Relaxed crystal structures

Ca2PtO4 (Cmmm), relaxed in r2SCAN:
{"group": "Cmmm", "cell": {"a": 6.778, "b": 9.209, "c": 3.227}, "sites": [["Ca", "4e", 0.25, 0.25, 0], ["Pt", "2c", 0.5, 0, 0.5], ["O", "4g", 0.3111, 0, 0], ["O", "4j", 0, 0.2758, 0.5]]}

Sr4CaO5 (C2/m), relaxed in r2SCAN:
{"group": "C2/m", "cell": {"a": 11.94, "b": 3.596, "c": 8.825, "beta": 119.52}, "sites": [["Ca", "2a", 0, 0, 0], ["Sr", "4i", 0.2016, 0, 0.803], ["Sr", "4i", 0.4012, 0, 0.6048], ["O", "2c", 0, 0, 0.5], ["O", "4i", 0.1956, 0, 0.291], ["O", "4i", 0.4051, 0, 0.0944]]}
